Relaxed structures from a DFT study of interstitial O in amorphous InGaZnO4 (cooled at 3 K/ps)

They can include metastable forms and reference structures, such as a clean host or a free molecule. Learned potentials proposed many of the starting structures, and made any amorphous part.

A periodic cell (Ga24In24O97Zn24, charge -1, net moment 1 μB), relaxed in HSE06:
169
Lattice="12.899 0 0 0 12.899 0 0 0 12.899" pbc="T T T"
O 11.189 3.44 0.048
O 7.717 4.454 0.223
O 10.76 8.859 0.164
O 1.614 2.986 0.337
O 5.053 3.8 0.292
O 5.473 6.583 0.269
O 8.106 8.306 0.397
O 2.275 7.77 0.563
O 8.579 11.065 0.748
Zn 1.92 1.067 0.786
O 0.178 5.305 0.874
Ga 9.652 7.421 0.852
Ga 5.12 1.004 0.981
O 6.809 1.64 1.005
Ga 6.179 5.041 1.104
In 4.372 8.348 1.193
Zn 1.459 9.595 1.198
In 8.417 0.254 1.312
Zn 3.472 3.403 1.322
In 9.6 4.288 1.326
O 3.272 10.248 1.314
Zn 10.281 10.249 1.405
O 5.246 12.094 1.416
In 12.747 3.337 1.52
Ga 11.586 0.212 1.715
O 3.539 1.493 1.729
In 1.788 6.16 1.822
Zn 7.541 9.567 1.868
O 0.293 1.195 2.072
O 10.174 1.281 2.138
O 8.947 6.167 2.147
O 10.822 7.273 2.358
Ga 3.814 11.528 2.474
O 11.246 11.496 2.507
O 2.861 4.613 2.598
O 5.824 9.005 2.588
O 11.286 4.075 2.805
O 5.979 5.305 2.888
O 3.378 7.324 2.888
O 8.524 3.579 2.971
O 1.012 9.515 3.045
O 9.157 9.553 3.025
O 8.082 12.386 3.208
Zn 11.849 5.883 3.391
O 2.421 12.272 3.444
O 0.774 6.725 3.545
Ga 1.169 0.69 3.702
O 5.553 1.463 3.745
Zn 10.049 2.438 3.736
In 7.854 5.474 3.8
Zn 7.116 2.564 3.918
In 4.094 5.608 3.973
Zn 10.068 8.148 4.04
Ga 1.978 8.191 3.96
In 9.686 11.332 4.029
Zn 6.336 12.562 3.998
O 4.806 11.286 4.063
O 2.067 2.169 4.189
Ga 5.115 9.406 4.224
Ga 3.927 1.929 4.477
O 12.712 12.647 4.539
In 0.151 10.509 4.6
O 3.427 9.025 4.847
O 8.462 7.042 5.003
O 11.064 9.904 5.002
O 8.609 1.922 5.08
O 4.092 3.663 5.082
O 11.297 6.895 5.075
O 11.348 2.133 5.235
O 7.22 4.124 5.279
O 0.087 4.493 5.399
Zn 3.264 11.887 5.386
Zn 1.92 3.745 5.452
O 6.332 9.208 5.549
O 5.182 6.265 5.648
O 2.415 5.775 5.673
O 0.988 8.514 5.683
O 7.047 12.307 5.813
O 9.993 12.457 5.825
Ga 11.627 0.448 5.863
In 0.358 6.523 5.87
O 3.681 0.81 5.96
Zn 6.748 7.391 6.024
Zn 5.592 4.277 6.116
O 1.498 11.14 6.117
Ga 8.418 0.509 6.203
Ga 11.67 3.618 6.212
Zn 9.831 6.489 6.29
Zn 8.45 3.371 6.543
O 10.09 4.565 6.52
In 2.608 9.329 6.797
Zn 10.983 9.402 6.823
In 6.225 10.789 6.862
O 4.119 10.875 6.938
O 1.867 2.9 7.305
In 3.689 5.97 7.259
O 12.49 0.493 7.461
Ga 3.033 1.51 7.528
O 7.889 1.539 7.665
O 7.349 6.913 7.803
O 10.224 7.872 7.762
O 5.242 4.64 7.945
O 3.525 7.859 7.946
O 0.036 6.212 7.97
O 11.792 10.646 7.973
In 0.755 11.774 8.013
O 11.907 3.389 8.079
O 7.739 10.158 8.15
O 8.374 4.088 8.495
Zn 10.356 4.578 8.533
Zn 6.177 1.013 8.627
O 4.513 2.005 8.55
In 0.905 4.359 8.588
O 2.591 0.083 8.696
O 2.15 10.321 8.728
O 5.734 12.046 8.688
In 8.454 8.274 8.812
Ga 3.934 11.284 8.797
Zn 11.761 1.568 8.865
O 2.888 4.962 8.958
Zn 11.727 7.222 9.109
In 6.72 5.465 9.171
Ga 8.515 2.444 9.348
Ga 4.234 3.663 9.356
O 5.06 9.729 9.354
O 9.951 1.329 9.639
Ga 4.179 8.161 9.635
Ga 6.717 10.557 9.678
Ga 11.257 10.683 9.719
O 10.742 5.662 10.07
O 11.516 8.892 10.186
O 0.03 11.558 10.214
O 7.159 1.572 10.268
O 5.277 6.879 10.327
O 5.688 4.104 10.529
O 3.02 2.773 10.627
O 0.446 4.303 10.647
O 7.952 6.434 10.588
O 7.745 9.104 10.553
O 9.793 11.292 10.565
In 3.237 0.723 10.736
O 12.458 1.575 10.659
O 2.691 8.379 10.719
O 3.596 11.469 10.747
In 1.837 10.324 10.822
Zn 8.513 12.853 10.757
O 9.036 3.479 11.027
Ga 9.197 5.295 11.186
O 7.009 11.555 11.198
Ga 0.004 0.023 11.49
O 0.124 7.123 11.541
Ga 1.901 3.817 11.61
In 10.602 1.886 11.676
Zn 4.683 5.355 11.713
Ga 1.958 7.097 11.772
In 6.68 7.768 11.823
In 12.042 5.285 11.92
Ga 12.14 8.713 11.91
Zn 8.655 10.29 11.879
O 2.744 5.448 11.972
O 1.725 0.054 12.097
O 4.827 0.619 12.062
In 6.994 2.721 12.052
O 8.855 1.039 12.345
In 5.174 11.358 12.278
O 0.572 9.898 12.404
O 5.354 9.306 12.481
O 10.137 5.938 12.671
O 11.628 0.119 12.788

A periodic cell (Ga24In24O97Zn24, charge -2), relaxed in r2SCAN:
169
Lattice="12.899 0 0 0 12.899 0 0 0 12.899" pbc="T T T"
O 10.622 8.922 0.009
O 11.206 3.407 0.068
O 5.173 3.893 0.331
O 5.528 6.612 0.253
O 1.637 3.021 0.358
O 8.078 8.371 0.382
O 2.274 7.809 0.55
O 8.6 11.052 0.744
Zn 1.986 1.127 0.822
O 0.11 5.343 0.848
Ga 9.444 7.289 0.955
O 6.874 1.645 1.105
Ga 6.47 5.174 1.073
In 4.373 8.361 1.171
Zn 1.422 9.599 1.195
In 8.489 0.248 1.284
Zn 3.56 3.525 1.292
In 9.563 4.173 1.289
O 3.245 10.247 1.307
Ga 5.193 1.054 1.386
In 12.753 3.372 1.543
Zn 10.301 10.134 1.472
O 5.208 12.103 1.468
Ga 11.623 0.18 1.703
O 8.2 5.938 1.744
In 1.75 6.173 1.778
Zn 7.517 9.66 1.844
O 3.531 1.629 1.867
O 0.321 1.184 2.069
O 10.232 1.271 2.168
O 10.598 7.287 2.347
Ga 3.785 11.465 2.512
O 11.264 11.456 2.496
O 2.741 4.58 2.593
O 5.829 9.015 2.579
O 11.247 4.114 2.811
O 5.875 5.134 2.85
O 3.372 7.311 2.856
O 8.533 3.531 2.967
O 1.055 9.546 3.051
O 9.093 9.585 3.068
Zn 11.76 6.012 3.225
O 8.095 12.417 3.2
O 0.732 6.75 3.518
O 2.463 12.316 3.482
O 5.532 1.379 3.59
Ga 1.132 0.673 3.715
Zn 10.073 2.44 3.763
In 7.757 5.432 3.76
Zn 7.122 2.486 3.881
In 4.065 5.564 3.927
Ga 1.99 8.179 3.946
Zn 10.024 8.143 4.024
In 9.697 11.352 4.041
Zn 6.362 12.482 3.998
O 4.813 11.25 4.084
Ga 5.136 9.363 4.237
O 2.001 2.143 4.26
Ga 3.878 1.896 4.363
O 12.678 12.625 4.541
In 0.146 10.48 4.634
O 3.447 8.981 4.854
O 4.082 3.612 5.014
O 11.267 6.879 5.039
O 8.442 6.968 4.96
O 11.05 9.893 5.003
O 8.601 1.899 5.077
O 7.176 4.044 5.245
O 11.334 2.149 5.276
Zn 3.306 11.912 5.414
Zn 1.921 3.728 5.479
O 0.101 4.451 5.543
O 2.418 5.779 5.597
O 5.188 6.233 5.617
O 6.367 9.17 5.552
O 0.983 8.532 5.664
In 0.325 6.517 5.81
O 7.078 12.265 5.796
Ga 11.635 0.457 5.889
O 3.781 0.835 5.937
O 10.011 12.447 5.862
Zn 6.753 7.342 6.018
Zn 5.554 4.234 6.089
O 1.536 11.165 6.118
Ga 8.429 0.493 6.217
Ga 11.611 3.631 6.299
Zn 9.829 6.455 6.28
Zn 8.409 3.377 6.563
O 10.041 4.56 6.63
In 2.611 9.346 6.798
Zn 10.966 9.436 6.835
In 6.262 10.752 6.883
O 4.151 10.875 6.935
In 3.66 5.986 7.219
O 1.96 2.925 7.343
O 12.556 0.547 7.452
Ga 3.093 1.503 7.515
O 7.898 1.505 7.674
O 10.228 7.887 7.708
O 7.334 6.899 7.804
O 5.179 4.605 7.908
O 0.102 6.275 7.932
O 3.568 7.883 7.919
O 11.826 10.71 7.93
In 0.815 11.816 8.028
O 11.867 3.39 8.162
O 7.788 10.137 8.167
O 8.236 4.04 8.487
In 0.869 4.386 8.574
O 2.634 0.079 8.678
Zn 6.213 1.025 8.657
O 4.505 1.967 8.669
O 5.78 12.059 8.672
Zn 10.283 4.546 8.776
In 8.495 8.217 8.839
O 2.221 10.339 8.762
Ga 3.986 11.312 8.804
Zn 11.741 1.54 8.869
O 2.844 5.044 8.965
Zn 11.756 7.239 9.063
In 6.678 5.428 9.156
Ga 4.142 3.699 9.334
Ga 8.571 2.394 9.352
O 5.106 9.748 9.374
O 9.937 1.136 9.609
Ga 4.185 8.188 9.619
Ga 6.788 10.569 9.709
Ga 11.33 10.709 9.695
O 10.743 5.885 10.077
O 11.642 8.932 10.116
O 0.109 11.599 10.202
O 7.171 1.634 10.284
O 5.259 6.891 10.319
O 5.566 4.109 10.525
O 12.523 1.583 10.633
O 2.956 2.827 10.626
O 9.596 3.54 10.636
O 0.411 4.361 10.647
O 7.912 6.377 10.609
O 7.813 9.115 10.572
O 9.871 11.209 10.615
O 2.713 8.41 10.729
In 3.34 0.804 10.754
O 3.69 11.565 10.783
Zn 8.634 12.766 10.804
In 1.899 10.377 10.868
O 7.029 11.633 11.18
Ga 8.969 5.123 11.371
Ga 0.091 0.053 11.501
In 10.665 1.877 11.643
Ga 1.841 3.863 11.63
O 0.116 7.162 11.596
Zn 4.682 5.395 11.749
Ga 1.944 7.122 11.762
In 6.66 7.823 11.785
In 11.93 5.343 11.859
Ga 12.117 8.755 11.891
In 6.504 2.555 12.044
O 2.738 5.474 12.018
Zn 8.943 10.054 11.966
O 1.813 0.099 12.131
O 4.912 0.874 12.208
O 8.925 1.03 12.327
In 5.266 11.47 12.312
O 0.56 9.948 12.414
O 5.359 9.379 12.483
O 7.807 4.218 12.704
O 10.047 5.865 12.738
O 11.691 0.105 12.777

A periodic cell (Ga24In24O97Zn24, charge -2), relaxed in HSE06:
169
Lattice="12.899 0 0 0 12.899 0 0 0 12.899" pbc="T T T"
O 10.641 8.915 0.026
O 11.194 3.411 0.065
O 5.197 3.893 0.335
O 5.545 6.607 0.261
O 1.619 3.042 0.36
O 8.092 8.372 0.363
O 2.299 7.773 0.565
O 8.604 11.055 0.733
Zn 1.944 1.149 0.809
O 0.123 5.345 0.861
Ga 9.457 7.293 0.947
O 6.838 1.601 1.049
Ga 6.478 5.173 1.085
Ga 5.144 1.004 1.153
In 4.388 8.342 1.194
Zn 1.442 9.575 1.202
In 8.474 0.247 1.279
Zn 3.587 3.499 1.318
In 9.567 4.189 1.299
O 3.258 10.195 1.36
O 5.17 12.076 1.377
In 12.734 3.382 1.525
Zn 10.301 10.161 1.465
Ga 11.616 0.202 1.712
O 8.202 5.944 1.74
O 3.552 1.591 1.773
In 1.761 6.161 1.802
Zn 7.534 9.655 1.846
O 0.311 1.212 2.084
O 10.213 1.271 2.17
O 10.586 7.274 2.354
Ga 3.794 11.474 2.496
O 11.257 11.482 2.501
O 2.792 4.596 2.592
O 5.84 9.013 2.585
O 11.243 4.119 2.794
O 5.888 5.154 2.865
O 3.375 7.312 2.884
O 8.528 3.553 2.968
O 1.018 9.528 3.055
O 9.109 9.601 3.07
Zn 11.77 6.019 3.23
O 8.09 12.408 3.183
O 0.743 6.742 3.522
O 2.453 12.298 3.459
Ga 1.166 0.69 3.706
O 5.539 1.426 3.695
Zn 10.06 2.443 3.764
In 7.768 5.454 3.754
Zn 7.108 2.54 3.913
In 4.076 5.572 3.946
Ga 1.986 8.188 3.951
Zn 10.037 8.152 4.018
In 9.697 11.367 4.03
Zn 6.365 12.545 4.005
O 4.83 11.277 4.057
O 2.058 2.149 4.242
Ga 5.135 9.391 4.229
Ga 3.921 1.917 4.463
O 12.714 12.649 4.543
In 0.154 10.502 4.62
O 3.437 9.037 4.834
O 11.282 6.896 5.049
O 8.443 6.977 4.959
O 11.07 9.924 5.001
O 8.595 1.925 5.095
O 4.086 3.641 5.08
O 11.325 2.162 5.288
O 7.198 4.098 5.264
Zn 3.296 11.898 5.397
Zn 1.915 3.728 5.49
O 0.094 4.456 5.529
O 2.415 5.779 5.618
O 5.173 6.261 5.627
O 6.342 9.188 5.561
O 1.003 8.515 5.671
In 0.334 6.512 5.818
O 7.096 12.267 5.794
O 10.014 12.472 5.83
Ga 11.645 0.468 5.873
O 3.736 0.814 5.976
Zn 6.752 7.36 6.02
Zn 5.579 4.285 6.111
O 1.524 11.15 6.12
Ga 8.432 0.507 6.217
Ga 11.618 3.64 6.308
Zn 9.839 6.463 6.273
Zn 8.423 3.397 6.57
O 10.058 4.576 6.651
In 2.618 9.341 6.789
Zn 10.984 9.439 6.825
In 6.247 10.78 6.868
O 4.144 10.873 6.937
In 3.652 5.989 7.229
O 1.911 2.905 7.348
O 12.538 0.518 7.453
Ga 3.064 1.508 7.541
O 7.895 1.493 7.683
O 10.222 7.905 7.715
O 7.335 6.904 7.812
O 5.185 4.648 7.93
O 0.086 6.252 7.932
O 3.553 7.882 7.926
O 11.832 10.694 7.947
In 0.804 11.802 8.02
O 11.87 3.381 8.163
O 7.758 10.147 8.15
O 8.239 4.032 8.496
O 4.501 1.994 8.634
In 0.862 4.38 8.585
O 2.622 0.08 8.703
Zn 6.199 1.026 8.672
O 2.208 10.341 8.748
O 5.757 12.056 8.672
Zn 10.29 4.529 8.791
In 8.477 8.249 8.797
Ga 3.971 11.305 8.804
Zn 11.732 1.529 8.866
O 2.837 5.017 8.944
Zn 11.744 7.225 9.071
In 6.691 5.434 9.166
Ga 4.149 3.702 9.336
Ga 8.566 2.381 9.35
O 5.084 9.751 9.387
O 9.927 1.129 9.612
Ga 4.178 8.182 9.624
Ga 6.771 10.557 9.692
Ga 11.341 10.684 9.706
O 10.747 5.867 10.1
O 11.68 8.919 10.132
O 0.106 11.587 10.21
O 7.167 1.648 10.29
O 5.262 6.898 10.321
O 5.568 4.113 10.526
O 7.799 9.092 10.544
O 12.496 1.566 10.635
O 2.958 2.813 10.624
O 9.592 3.529 10.638
O 7.898 6.344 10.637
O 9.87 11.17 10.605
In 3.295 0.787 10.747
O 0.415 4.355 10.655
O 2.695 8.394 10.72
In 1.877 10.346 10.842
O 3.653 11.542 10.789
Zn 8.652 12.74 10.813
O 7.019 11.608 11.164
Ga 8.991 5.117 11.377
Ga 0.076 0.044 11.499
In 10.658 1.881 11.642
Ga 1.852 3.858 11.626
O 0.125 7.148 11.624
Zn 4.693 5.398 11.759
Ga 1.95 7.112 11.776
In 6.666 7.806 11.781
In 11.944 5.339 11.871
Ga 12.129 8.74 11.908
In 6.528 2.596 12.024
O 2.748 5.466 11.991
Zn 8.935 10.027 11.961
O 1.794 0.114 12.121
O 4.914 0.858 12.109
O 8.952 0.999 12.329
In 5.25 11.4 12.255
O 0.583 9.921 12.414
O 5.347 9.336 12.479
O 7.832 4.209 12.721
O 10.061 5.863 12.745
O 11.705 0.112 12.793
